Relaxed structures from a DFT study of an adlayer of CH3 on Si-terminated IrSi(011) (axes b < a < c)

They can include metastable forms and reference structures, such as a clean host or a free molecule. Learned potentials proposed many of the starting structures, and made any amorphous part.

A slab (C19H57Ir48Si48), relaxed in rev-vdW-DF2 with the first 48 atoms held:
172
Lattice="13.176 0 0 -5.5698 11.9409 0 0 0 25" pbc="T T F"
Si 6.923 2.416 6
Si -0.296 2.818 6
Si 2.237 5.401 6
Si 8.194 5.803 6
Si -2.449 8.386 6
Si 3.507 8.788 6
Si 6.04 11.371 6
Si -1.179 11.774 6
Ir 0.398 0.6 6.788
Ir 4.62 2.107 6.788
Ir 8.888 3.585 6.788
Ir -0.066 5.092 6.788
Ir 4.201 6.571 6.788
Ir 8.423 8.078 6.788
Ir -0.485 9.556 6.788
Ir 3.737 11.063 6.788
Ir 6.696 0.194 7.05
Ir 10.963 1.672 7.05
Ir 2.009 3.179 7.05
Ir 6.277 4.657 7.05
Ir -2.677 6.164 7.05
Ir 1.59 7.643 7.05
Ir 5.812 9.15 7.05
Ir -3.096 10.628 7.05
Si 2.703 0.961 7.837
Si 8.66 1.364 7.837
Si 11.193 3.947 7.837
Si 3.973 4.349 7.837
Si 6.506 6.932 7.837
Si -0.713 7.334 7.837
Si 1.82 9.917 7.837
Si 7.777 10.319 7.837
Si 12.434 0.724 8.916
Si 5.215 1.126 8.916
Si 7.747 3.709 8.916
Si 0.528 4.111 8.916
Si 3.061 6.694 8.916
Si 9.018 7.096 8.916
Si -1.625 9.68 8.916
Si 4.331 10.082 8.916
Ir 10.131 0.415 9.704
Ir 1.222 1.894 9.704
Ir 5.444 3.401 9.704
Ir 9.712 4.879 9.704
Ir 0.758 6.386 9.704
Ir 5.025 7.864 9.704
Ir -3.929 9.371 9.704
Ir 0.339 10.849 9.704
Ir 7.097 5.906 9.839
Ir 11.798 2.937 9.873
Ir 2.419 8.91 9.869
Ir 7.502 1.483 10.01
Ir 2.823 4.486 9.986
Ir -1.849 7.503 10.01
Ir 6.651 10.473 10.001
Ir -2.244 11.927 10.041
Si 9.518 2.642 10.65
Si -1.202 5.266 10.608
Si 4.819 5.638 10.616
Si 7.29 8.235 10.601
Si 3.489 2.289 10.724
Si 0.141 8.646 10.684
Si 2.581 11.205 10.712
Si -4.493 11.555 10.774
Si 0.052 1.856 11.803
Si 8.428 4.862 11.777
Si 1.226 5.292 11.832
Si 3.783 7.87 11.79
Si 5.133 11.328 11.832
Si 5.915 2.206 11.905
Si -3.413 8.382 11.877
Si -0.855 10.886 11.987
Ir 6.104 4.601 12.284
Ir 1.464 7.627 12.362
Ir 10.91 1.717 12.465
Ir -2.798 6.071 12.518
Ir 7.807 7.099 12.497
Ir 5.715 8.976 12.54
Ir 1.906 3.109 12.633
Ir -0.744 4.154 12.552
Ir 8.148 2.589 12.673
Ir 3.481 5.638 12.666
Ir -1.143 8.567 12.749
Ir 3.253 10.17 12.658
Ir 3.964 1.107 12.772
Ir -3.192 10.568 12.806
Ir 7.299 11.5 12.762
Ir 1.143 11.939 12.833
Si 10.029 3.895 13.547
Si -0.465 6.348 13.549
Si 5.653 6.639 13.503
Si 9.111 0.537 13.641
Si 4.258 3.522 13.614
Si 1.642 0.897 13.736
Si 7.917 9.255 13.655
Si 1.104 9.599 13.689
H -0.361 1.869 14.273
C 11.878 2.402 14.251
H -0.999 3.49 14.393
C 4.708 9.085 14.423
H 1.161 4.779 14.497
C 9.816 6.636 14.484
H -3.369 7.72 14.529
H 3.984 9.958 14.469
H 6.439 2.647 14.65
C 7.431 3.085 14.626
C 1.462 3.749 14.598
C 3.04 6.347 14.645
H 2.467 7.272 14.571
H 8.81 6.28 14.738
H 4.117 8.222 14.707
H 7.327 4.16 14.801
H 5.714 11.015 14.832
C 6.681 11.499 14.819
C 4.254 0.941 14.86
C -1.009 8.846 14.862
C -3.236 10.434 14.915
H -1.147 11.819 14.953
C 1.212 11.935 14.969
H 0.645 3.222 15.072
H 2.406 5.608 15.123
H 12.114 0.563 15.179
H 5.123 1.469 15.222
H 11.325 2.212 15.169
H -2.681 6.263 15.248
H -1.936 8.389 15.203
H 5.38 9.336 15.246
H -0.977 9.877 15.217
H 6.834 1.022 15.319
H 2.307 3.706 15.275
H 3.883 6.521 15.311
H -0.219 8.294 15.342
H -3.181 9.419 15.283
H -4.152 10.853 15.292
H 2.071 11.404 15.343
H 8.03 2.646 15.423
C 6.026 6.402 15.36
H -2.414 10.992 15.355
H 0.352 11.463 15.434
C 9.467 0.502 15.546
H 3.415 1.219 15.475
C 9.97 3.991 15.472
C -0.309 6.096 15.47
H 7.113 6.428 15.48
H 7.321 11.006 15.544
C 4.388 3.653 15.552
H 5.706 5.402 15.641
C 7.797 8.828 15.554
C 1.607 9.271 15.566
C 1.389 1.159 15.688
H -0.408 5.034 15.717
H 10.444 0.919 15.789
H 9.142 4.614 15.819
H 0.673 6.414 15.844
H 8.373 7.93 15.788
H 1.585 8.196 15.776
H 6.76 8.604 15.789
H 2.634 9.601 15.751
H 9.831 3.004 15.92
H 5.416 3.539 15.91
H 10.897 4.413 15.874
H 4.025 4.632 15.871
H 0.349 1.343 15.967
H 1.946 2.026 16.043
H -1.063 6.646 16.043
H 3.901 11.423 15.955
H 8.715 1.063 16.112
H 3.799 2.909 16.09
H 5.593 7.113 16.074
H 1.724 0.314 16.293
H 8.119 9.591 16.265
H 0.962 9.758 16.305

A slab (C19H57Ir48Si48), relaxed in rev-vdW-DF2 with the first 48 atoms held:
172
Lattice="13.176 0 0 -5.5698 11.9409 0 0 0 25" pbc="T T F"
Si 6.923 2.416 6
Si -0.296 2.818 6
Si 2.237 5.401 6
Si 8.194 5.803 6
Si -2.449 8.386 6
Si 3.507 8.788 6
Si 6.04 11.371 6
Si -1.179 11.774 6
Ir 0.398 0.6 6.788
Ir 4.62 2.107 6.788
Ir 8.888 3.585 6.788
Ir -0.066 5.092 6.788
Ir 4.201 6.571 6.788
Ir 8.423 8.078 6.788
Ir -0.485 9.556 6.788
Ir 3.737 11.063 6.788
Ir 6.696 0.194 7.05
Ir 10.963 1.672 7.05
Ir 2.009 3.179 7.05
Ir 6.277 4.657 7.05
Ir -2.677 6.164 7.05
Ir 1.59 7.643 7.05
Ir 5.812 9.15 7.05
Ir -3.096 10.628 7.05
Si 2.703 0.961 7.837
Si 8.66 1.364 7.837
Si 11.193 3.947 7.837
Si 3.973 4.349 7.837
Si 6.506 6.932 7.837
Si -0.713 7.334 7.837
Si 1.82 9.917 7.837
Si 7.777 10.319 7.837
Si 12.434 0.724 8.916
Si 5.215 1.126 8.916
Si 7.747 3.709 8.916
Si 0.528 4.111 8.916
Si 3.061 6.694 8.916
Si 9.018 7.096 8.916
Si -1.625 9.68 8.916
Si 4.331 10.082 8.916
Ir 10.131 0.415 9.704
Ir 1.222 1.894 9.704
Ir 5.444 3.401 9.704
Ir 9.712 4.879 9.704
Ir 0.758 6.386 9.704
Ir 5.025 7.864 9.704
Ir -3.929 9.371 9.704
Ir 0.339 10.849 9.704
Ir 11.802 2.937 9.872
Ir 7.125 5.977 9.921
Ir -1.886 7.448 9.885
Ir 2.419 8.917 9.898
Ir 7.501 1.478 10.024
Ir 2.821 4.46 9.964
Ir 6.634 10.451 9.994
Ir -2.241 11.934 10.028
Si -1.21 5.25 10.628
Si 4.829 5.647 10.585
Si 0.115 8.617 10.623
Si 3.478 2.278 10.742
Si 9.52 2.645 10.657
Si 7.278 8.263 10.701
Si -4.51 11.569 10.72
Si 2.583 11.2 10.758
Si 0.081 1.841 11.819
Si 8.439 4.873 11.806
Si 1.232 5.216 11.776
Si 3.873 7.949 11.781
Si 5.939 2.236 11.919
Si -3.471 8.303 11.851
Si -0.811 10.896 11.923
Si 5.12 11.312 11.851
Ir 6.066 4.608 12.3
Ir 1.517 7.574 12.385
Ir 10.924 1.701 12.462
Ir -2.719 6.093 12.491
Ir -0.702 4.125 12.585
Ir 3.471 5.666 12.564
Ir -1.075 8.556 12.585
Ir 8.169 2.606 12.692
Ir 1.938 3.087 12.705
Ir 7.714 6.984 12.688
Ir -3.107 10.487 12.731
Ir 7.338 11.467 12.73
Ir 6.695 0.044 12.84
Ir 3.993 1.103 12.771
Ir 5.694 9.025 12.773
Ir 3.214 10.197 12.769
Si -0.436 6.307 13.504
Si 4.258 3.597 13.587
Si 10.063 3.91 13.554
Si 5.513 6.683 13.649
Si 0.867 9.645 13.586
Si 9.074 0.561 13.682
Si 1.685 0.752 13.702
Si 8.05 9.318 13.685
C 2.755 6.739 14.209
H 1.674 7.2 14.16
H -0.307 1.838 14.278
C 11.916 2.343 14.258
H -0.983 3.436 14.417
C -2.606 7.046 14.441
H -3.501 7.648 14.456
H 3.326 7.579 14.568
H -1.783 7.762 14.625
C 4.607 9.375 14.57
H 3.509 9.765 14.571
H 5.527 11.629 14.558
H 6.462 2.595 14.703
C 7.472 2.989 14.674
H 8.875 5.799 14.687
C 7.926 6.294 14.719
C -2.385 10.256 14.732
H -1.311 10.445 14.73
C 6.586 11.552 14.741
C 1.636 3.567 14.761
C 4.231 1.235 14.872
H 7.419 4.048 14.889
H 1.79 4.631 14.879
H 7.19 5.549 14.978
H 2.55 6.047 15.032
C 1.098 11.901 14.976
H 0.63 3.346 15.103
H -2.539 9.263 15.142
H 4.125 0.221 15.243
H 5.178 1.637 15.203
H 11.362 2.115 15.165
H 4.464 8.502 15.191
H 5.116 10.109 15.185
H 12.452 0.479 15.306
H 3.452 1.836 15.303
H -2.605 6.344 15.276
H 6.807 0.967 15.36
H 8.071 2.519 15.449
H 2.312 3.057 15.441
C -0.175 6.088 15.421
H 6.763 10.693 15.375
H -2.858 10.956 15.419
H 1.889 11.276 15.376
H 0.16 11.52 15.365
C 4.472 3.949 15.472
C 10.052 3.982 15.491
H 7.922 7.049 15.493
H 0.757 8.1 15.549
C 0.909 9.174 15.462
C 9.374 0.51 15.609
C 1.428 0.787 15.64
C 5.396 6.753 15.607
C 8.214 9.189 15.608
H 5.534 4.097 15.679
H 3.947 4.883 15.678
H -0.576 5.106 15.695
H 0.868 6.074 15.743
H 10.332 0.954 15.894
H 9.915 2.986 15.921
H 10.994 4.378 15.885
H 9.243 4.597 15.892
H 5.973 7.623 15.936
H 1.87 9.408 15.944
H 0.729 1.567 15.957
H -0.69 6.838 16.03
H 4.382 6.846 16.012
H 8.951 8.46 15.957
H -4.654 10.143 16.038
H 3.83 11.416 15.973
H -4.573 11.782 15.962
H 5.835 5.89 16.102
H 7.247 8.926 16.059
H 0.117 9.655 16.05
H 2.335 0.932 16.23
H 8.592 1.015 16.184
H 4.112 3.217 16.196

A slab (C20H60Ir48Si48), relaxed in rev-vdW-DF2 with the first 48 atoms held:
176
Lattice="13.176 0 0 -5.5698 11.9409 0 0 0 25" pbc="T T F"
Si 6.923 2.416 6
Si -0.296 2.818 6
Si 2.237 5.401 6
Si 8.194 5.803 6
Si -2.449 8.386 6
Si 3.507 8.788 6
Si 6.04 11.371 6
Si -1.179 11.774 6
Ir 0.398 0.6 6.788
Ir 4.62 2.107 6.788
Ir 8.888 3.585 6.788
Ir -0.066 5.092 6.788
Ir 4.201 6.571 6.788
Ir 8.423 8.078 6.788
Ir -0.485 9.556 6.788
Ir 3.737 11.063 6.788
Ir 6.696 0.194 7.05
Ir 10.963 1.672 7.05
Ir 2.009 3.179 7.05
Ir 6.277 4.657 7.05
Ir -2.677 6.164 7.05
Ir 1.59 7.643 7.05
Ir 5.812 9.15 7.05
Ir -3.096 10.628 7.05
Si 2.703 0.961 7.837
Si 8.66 1.364 7.837
Si 11.193 3.947 7.837
Si 3.973 4.349 7.837
Si 6.506 6.932 7.837
Si -0.713 7.334 7.837
Si 1.82 9.917 7.837
Si 7.777 10.319 7.837
Si 12.434 0.724 8.916
Si 5.215 1.126 8.916
Si 7.747 3.709 8.916
Si 0.528 4.111 8.916
Si 3.061 6.694 8.916
Si 9.018 7.096 8.916
Si -1.625 9.68 8.916
Si 4.331 10.082 8.916
Ir 10.131 0.415 9.704
Ir 1.222 1.894 9.704
Ir 5.444 3.401 9.704
Ir 9.712 4.879 9.704
Ir 0.758 6.386 9.704
Ir 5.025 7.864 9.704
Ir -3.929 9.371 9.704
Ir 0.339 10.849 9.704
Ir 7.093 5.903 9.85
Ir 11.797 2.934 9.877
Ir 2.418 8.905 9.906
Ir 7.501 1.485 10.002
Ir 2.83 4.484 9.969
Ir -1.854 7.496 10.012
Ir 6.648 10.467 10.007
Ir -2.256 11.911 10.04
Si -1.225 5.261 10.616
Si 4.83 5.652 10.618
Si 7.296 8.231 10.611
Si 3.486 2.279 10.699
Si 9.523 2.643 10.662
Si 0.131 8.647 10.687
Si 2.579 11.223 10.684
Si -4.504 11.55 10.793
Si 0.065 1.86 11.816
Si 8.382 4.883 11.772
Si 1.219 5.263 11.771
Si 3.881 7.926 11.775
Si 5.924 2.188 11.89
Si -3.448 8.359 11.883
Si 5.157 11.324 11.852
Si -0.877 10.866 11.97
Ir 6.052 4.518 12.289
Ir 1.527 7.568 12.392
Ir 10.921 1.706 12.499
Ir 10.335 6.058 12.537
Ir 7.755 7.18 12.548
Ir 1.934 3.159 12.628
Ir -0.75 4.145 12.556
Ir 3.208 10.159 12.602
Ir 3.956 1.102 12.746
Ir 8.149 2.564 12.664
Ir 3.569 5.698 12.676
Ir -1.117 8.526 12.746
Ir 5.716 9.011 12.728
Ir -3.185 10.543 12.841
Ir 7.349 11.521 12.815
Ir 1.118 11.925 12.803
Si 10.003 3.878 13.548
Si 9.085 0.519 13.645
Si 4.244 3.505 13.578
Si -0.622 6.287 13.586
Si 1.051 9.618 13.646
Si 1.678 0.958 13.737
Si 7.967 9.278 13.729
Si 5.354 6.91 13.998
H 1.509 7.003 14.104
H 7.564 5.389 14.197
C 2.669 6.723 14.227
C 11.869 2.343 14.324
H -0.386 1.785 14.364
H -0.998 3.42 14.445
H 1.211 4.946 14.427
C 9.905 6.675 14.521
H -3.313 7.758 14.514
C 4.835 9.633 14.505
H 6.445 2.513 14.646
C 1.514 3.922 14.562
H 3.13 7.631 14.578
H 3.769 9.343 14.579
H 4.915 10.701 14.565
C 7.474 2.85 14.666
C 4.302 0.975 14.829
C 6.797 5.899 14.782
H 8.952 6.308 14.866
C -1.028 8.825 14.863
C 6.873 11.532 14.935
C 1.178 11.835 14.941
H -1.1 11.856 14.928
H 11.578 0.233 14.975
H 0.692 3.408 15.043
H 7.49 3.871 15.006
C -3.206 10.51 14.968
H 2.489 6.057 15.08
H 5.179 1.504 15.168
H 11.298 2.154 15.23
H -1.975 8.412 15.196
H -0.973 9.86 15.199
H 6.78 0.908 15.322
H 2.348 3.926 15.256
H 6.256 5.136 15.345
H -2.539 6.354 15.255
H 2.052 11.316 15.296
H 8.035 2.274 15.39
H -0.266 8.257 15.367
H 5.286 9.236 15.416
H -3.143 9.511 15.378
H 6.595 10.583 15.362
H -4.117 10.939 15.357
H -2.371 11.077 15.369
H 0.328 11.344 15.407
H 3.487 1.257 15.469
C 4.427 3.693 15.491
C 9.932 3.99 15.47
C -0.353 6.056 15.517
H 7.27 6.56 15.511
C 1.556 9.229 15.538
H 0.024 0.001 15.586
C 9.401 0.464 15.592
C 7.876 8.845 15.623
C 1.509 1.357 15.682
H 4.1 4.706 15.73
H 1.552 8.154 15.74
H 5.457 3.575 15.844
H 9.119 4.64 15.806
H -0.476 4.993 15.756
H 6.866 8.481 15.811
H 2.564 9.591 15.768
H 10.326 0.966 15.884
H 2.152 2.198 15.936
H 9.76 3.012 15.926
H 10.862 4.395 15.881
H 0.651 6.328 15.866
C 4.787 7.154 15.911
H 8.57 8.047 15.902
H 0.506 1.672 15.986
H 3.916 11.38 15.972
H 3.825 3.009 16.094
H -1.051 6.626 16.137
H 8.603 0.929 16.177
H 4.008 7.871 16.183
H 1.801 0.526 16.332
H 4.455 6.18 16.284
H 0.891 9.692 16.274
H 8.046 9.671 16.317
H 5.671 7.398 16.516

A slab (C20H60Ir48Si48), relaxed in rev-vdW-DF2 with the first 48 atoms held:
176
Lattice="13.176 0 0 -5.5698 11.9409 0 0 0 25" pbc="T T F"
Si 6.923 2.416 6
Si -0.296 2.818 6
Si 2.237 5.401 6
Si 8.194 5.803 6
Si -2.449 8.386 6
Si 3.507 8.788 6
Si 6.04 11.371 6
Si -1.179 11.774 6
Ir 0.398 0.6 6.788
Ir 4.62 2.107 6.788
Ir 8.888 3.585 6.788
Ir -0.066 5.092 6.788
Ir 4.201 6.571 6.788
Ir 8.423 8.078 6.788
Ir -0.485 9.556 6.788
Ir 3.737 11.063 6.788
Ir 6.696 0.194 7.05
Ir 10.963 1.672 7.05
Ir 2.009 3.179 7.05
Ir 6.277 4.657 7.05
Ir -2.677 6.164 7.05
Ir 1.59 7.643 7.05
Ir 5.812 9.15 7.05
Ir -3.096 10.628 7.05
Si 2.703 0.961 7.837
Si 8.66 1.364 7.837
Si 11.193 3.947 7.837
Si 3.973 4.349 7.837
Si 6.506 6.932 7.837
Si -0.713 7.334 7.837
Si 1.82 9.917 7.837
Si 7.777 10.319 7.837
Si 12.434 0.724 8.916
Si 5.215 1.126 8.916
Si 7.747 3.709 8.916
Si 0.528 4.111 8.916
Si 3.061 6.694 8.916
Si 9.018 7.096 8.916
Si -1.625 9.68 8.916
Si 4.331 10.082 8.916
Ir 10.131 0.415 9.704
Ir 1.222 1.894 9.704
Ir 5.444 3.401 9.704
Ir 9.712 4.879 9.704
Ir 0.758 6.386 9.704
Ir 5.025 7.864 9.704
Ir -3.929 9.371 9.704
Ir 0.339 10.849 9.704
Ir 7.101 5.915 9.847
Ir 11.796 2.936 9.873
Ir 2.423 8.913 9.911
Ir 7.498 1.493 9.999
Ir 2.822 4.466 9.964
Ir -1.852 7.491 10.021
Ir 6.638 10.443 9.992
Ir -2.248 11.922 10.034
Si -1.222 5.258 10.629
Si 4.835 5.645 10.596
Si 3.477 2.274 10.726
Si 9.513 2.653 10.651
Si 7.303 8.218 10.65
Si 0.132 8.646 10.693
Si 2.57 11.229 10.68
Si -4.519 11.567 10.732
Si 0.046 1.845 11.802
Si 8.407 4.903 11.775
Si 1.222 5.229 11.783
Si 3.886 7.925 11.782
Si 5.135 11.316 11.832
Si 5.897 2.243 11.9
Si -3.436 8.297 11.879
Si -0.867 10.863 11.96
Ir 6.06 4.601 12.319
Ir 1.535 7.575 12.383
Ir 10.892 1.712 12.465
Ir -0.732 4.136 12.568
Ir 3.496 5.665 12.592
Ir -2.813 6.051 12.595
Ir 7.744 7.152 12.612
Ir 3.215 10.188 12.608
Ir 8.126 2.592 12.661
Ir 1.914 3.088 12.664
Ir -3.182 10.519 12.687
Ir 7.308 11.488 12.749
Ir 6.664 0.022 12.777
Ir 3.961 1.113 12.784
Ir -1.073 8.505 12.779
Ir 5.691 8.995 12.777
Si 9.037 0.544 13.629
Si 4.234 3.576 13.58
Si 9.979 3.876 13.566
Si -0.545 6.251 13.6
Si 1.072 9.645 13.633
Si 1.617 0.822 13.715
Si 8.007 9.31 13.695
Si 5.521 6.77 13.898
H 1.565 7.055 14.108
C 2.704 6.697 14.182
H -0.372 1.878 14.284
C 11.851 2.382 14.268
H 8 5.523 14.252
H -1.058 3.474 14.416
H 3.23 7.574 14.508
H 4.14 10.298 14.501
H 6.365 2.63 14.635
C -3.097 6.695 14.598
H -3.187 7.773 14.561
C 4.771 9.394 14.603
H 5.492 11.483 14.614
C 7.422 2.873 14.656
C 1.601 3.611 14.695
C 7.154 5.996 14.742
H 1.704 4.682 14.778
C -2.823 10.418 14.755
C 6.554 11.569 14.754
C 4.117 1.268 14.902
C -0.814 8.636 14.936
H -1.801 10.743 14.861
C 0.95 11.9 14.899
H 0.604 3.354 15.023
H 7.533 3.878 15.017
H 2.516 6.048 15.045
H 4.11 8.64 14.993
H 9.189 6.303 15.056
H -2.914 9.417 15.147
H 11.301 2.156 15.179
H 6.605 5.181 15.204
H 4.01 0.274 15.328
H 12.308 0.558 15.262
H 6.515 0.982 15.252
H 5.045 1.689 15.261
H 3.324 1.875 15.293
H -2.295 6.42 15.272
H 0.005 8.046 15.316
H -1.728 8.212 15.342
H 0.05 11.409 15.271
H 7.926 2.235 15.371
H 2.284 3.154 15.404
H -0.716 9.629 15.367
H 5.483 9.63 15.395
H 6.874 10.784 15.429
H -3.454 11.043 15.364
H 1.798 11.42 15.355
C 4.419 3.958 15.469
C 9.927 3.965 15.492
C -0.21 5.914 15.509
H 7.463 6.687 15.529
C 1.701 9.335 15.496
C 9.32 0.476 15.57
H 3.933 4.92 15.622
C 8.045 9.027 15.608
H 2.674 9.805 15.648
C 1.297 0.917 15.676
H 5.475 4.055 15.739
H -0.368 4.85 15.709
H 1.826 8.267 15.706
H 10.236 1.008 15.842
H 9.124 4.618 15.847
H 0.813 6.137 15.832
H 9.747 2.984 15.939
H 10.864 4.362 15.897
C 5.048 6.937 15.856
H 8.701 8.197 15.887
H 7.036 8.759 15.935
H 3.885 11.396 15.947
H 0.801 0.013 16.028
H 0.643 1.748 15.959
H 8.505 0.904 16.161
H 3.996 3.267 16.199
H -0.855 6.479 16.19
H 4.016 7.131 16.171
H 8.36 9.889 16.204
H 2.204 1.018 16.275
H 5.65 7.76 16.255
H 1.029 9.731 16.263
H 5.376 6.043 16.387

A slab (C20H60Ir48Si48), relaxed in rev-vdW-DF2 with the first 48 atoms held:
176
Lattice="13.176 0 0 -5.5698 11.9409 0 0 0 25" pbc="T T F"
Si 6.923 2.416 6
Si -0.296 2.818 6
Si 2.237 5.401 6
Si 8.194 5.803 6
Si -2.449 8.386 6
Si 3.507 8.788 6
Si 6.04 11.371 6
Si -1.179 11.774 6
Ir 0.398 0.6 6.788
Ir 4.62 2.107 6.788
Ir 8.888 3.585 6.788
Ir -0.066 5.092 6.788
Ir 4.201 6.571 6.788
Ir 8.423 8.078 6.788
Ir -0.485 9.556 6.788
Ir 3.737 11.063 6.788
Ir 6.696 0.194 7.05
Ir 10.963 1.672 7.05
Ir 2.009 3.179 7.05
Ir 6.277 4.657 7.05
Ir -2.677 6.164 7.05
Ir 1.59 7.643 7.05
Ir 5.812 9.15 7.05
Ir -3.096 10.628 7.05
Si 2.703 0.961 7.837
Si 8.66 1.364 7.837
Si 11.193 3.947 7.837
Si 3.973 4.349 7.837
Si 6.506 6.932 7.837
Si -0.713 7.334 7.837
Si 1.82 9.917 7.837
Si 7.777 10.319 7.837
Si 12.434 0.724 8.916
Si 5.215 1.126 8.916
Si 7.747 3.709 8.916
Si 0.528 4.111 8.916
Si 3.061 6.694 8.916
Si 9.018 7.096 8.916
Si -1.625 9.68 8.916
Si 4.331 10.082 8.916
Ir 10.131 0.415 9.704
Ir 1.222 1.894 9.704
Ir 5.444 3.401 9.704
Ir 9.712 4.879 9.704
Ir 0.758 6.386 9.704
Ir 5.025 7.864 9.704
Ir -3.929 9.371 9.704
Ir 0.339 10.849 9.704
Ir 7.093 5.903 9.849
Ir 11.797 2.934 9.877
Ir 2.418 8.906 9.906
Ir 7.501 1.485 10.002
Ir 2.83 4.483 9.969
Ir -1.854 7.496 10.012
Ir 6.648 10.466 10.007
Ir -2.256 11.911 10.04
Si -1.225 5.261 10.617
Si 4.83 5.651 10.617
Si 7.297 8.23 10.611
Si 3.486 2.279 10.699
Si 9.523 2.643 10.662
Si 0.132 8.647 10.687
Si 2.579 11.223 10.685
Si -4.504 11.55 10.793
Si 0.065 1.859 11.816
Si 8.383 4.882 11.771
Si 1.219 5.263 11.771
Si 3.88 7.924 11.775
Si 5.924 2.187 11.89
Si -3.448 8.357 11.883
Si 5.157 11.323 11.851
Si -0.877 10.865 11.97
Ir 6.053 4.517 12.29
Ir 1.528 7.567 12.392
Ir 10.921 1.705 12.499
Ir 10.336 6.057 12.538
Ir 7.755 7.177 12.548
Ir 1.934 3.157 12.628
Ir -0.75 4.144 12.556
Ir 3.209 10.158 12.602
Ir 3.956 1.101 12.746
Ir 8.149 2.564 12.665
Ir 3.569 5.696 12.674
Ir -1.116 8.526 12.746
Ir 5.716 9.01 12.724
Ir -3.185 10.542 12.84
Ir 7.349 11.52 12.814
Ir 1.119 11.924 12.803
Si 10.004 3.877 13.548
Si 9.085 0.517 13.645
Si 4.244 3.503 13.578
Si -0.62 6.287 13.586
Si 1.053 9.616 13.647
Si 1.678 0.957 13.736
Si 7.967 9.276 13.727
Si 5.362 6.904 13.992
H 1.514 7 14.106
H 7.575 5.382 14.197
C 2.673 6.719 14.228
C 11.868 2.34 14.325
H -0.388 1.782 14.364
H -0.999 3.417 14.446
H 1.212 4.943 14.428
C 9.91 6.676 14.523
H -3.308 7.758 14.515
C 4.834 9.627 14.502
H 6.444 2.511 14.646
C 1.513 3.919 14.562
H 3.136 7.626 14.578
H 3.769 9.336 14.575
H 4.913 10.695 14.564
C 7.475 2.846 14.667
C 4.301 0.972 14.829
C 6.806 5.892 14.778
H 8.957 6.309 14.869
C -1.025 8.827 14.862
C 6.871 11.53 14.933
C 1.177 11.831 14.941
H -1.1 11.853 14.927
H 11.577 0.23 14.972
H 0.69 3.405 15.042
H 7.495 3.865 15.011
C -3.207 10.508 14.967
H 2.494 6.052 15.081
H 5.178 1.501 15.168
H 11.297 2.151 15.23
H -1.972 8.415 15.195
H -0.97 9.863 15.198
H 6.777 0.904 15.323
H 2.346 3.92 15.258
H 6.261 5.13 15.337
H -2.533 6.354 15.257
H 2.051 11.314 15.296
H 8.034 2.265 15.389
H -0.263 8.26 15.367
H 5.285 9.229 15.413
H -3.144 9.509 15.377
H 6.593 10.579 15.359
H -4.119 10.935 15.355
H -2.373 11.076 15.369
H 0.327 11.34 15.406
H 3.486 1.253 15.469
C 4.426 3.691 15.49
C 9.933 3.988 15.47
C -0.349 6.057 15.517
H 7.276 6.553 15.511
C 1.561 9.227 15.539
C 9.401 0.46 15.591
C 7.875 8.842 15.62
H -5.549 11.939 15.586
C 1.507 1.354 15.682
H 4.093 4.702 15.73
H 1.557 8.152 15.74
H 5.457 3.579 15.844
H 9.122 4.641 15.806
H -0.476 4.996 15.757
H 6.866 8.475 15.805
H 2.569 9.588 15.768
H 10.326 0.962 15.885
H 2.15 2.193 15.938
H 9.758 3.011 15.926
H 10.864 4.391 15.881
H 0.656 6.326 15.864
C 4.798 7.145 15.906
H 8.57 8.045 15.899
H 0.504 1.668 15.985
H 3.917 11.375 15.97
H 3.827 3.004 16.092
H -1.045 6.631 16.137
H 8.603 0.923 16.178
H 4.016 7.86 16.181
H 1.798 0.521 16.331
H 4.469 6.17 16.279
H 0.896 9.688 16.276
H 8.042 9.668 16.316
H 5.682 7.391 16.511
